Relaxed crystal structures

Sc2TeO6 (P42/mnm), relaxed in HSE06:
{"group": "P4_2/mnm", "cell": {"a": 4.73, "c": 9.436}, "sites": [["Te", "2a", 0, 0, 0], ["Sc", "4e", 0, 0, 0.3351], ["O", "4f", 0.2883, 0.2883, 0], ["O", "8j", 0.3123, 0.3123, 0.3467]]}

MnSb2O6 (P42/mnm), relaxed in HSE06:
{"group": "P4_2/mnm", "cell": {"a": 4.728, "c": 9.376}, "sites": [["Mn", "2a", 0, 0, 0], ["Sb", "4e", 0, 0, 0.3321], ["O", "4f", 0.3162, 0.3162, 0], ["O", "8j", 0.2975, 0.2975, 0.3221]]}

NiSb2O6 (P42/mnm), relaxed in HSE06:
{"group": "P4_2/mnm", "cell": {"a": 4.656, "c": 9.219}, "sites": [["Ni", "2a", 0, 0, 0], ["Sb", "4e", 0, 0, 0.3322], ["O", "4f", 0.3106, 0.3106, 0], ["O", "8j", 0.3018, 0.3018, 0.3278]]}
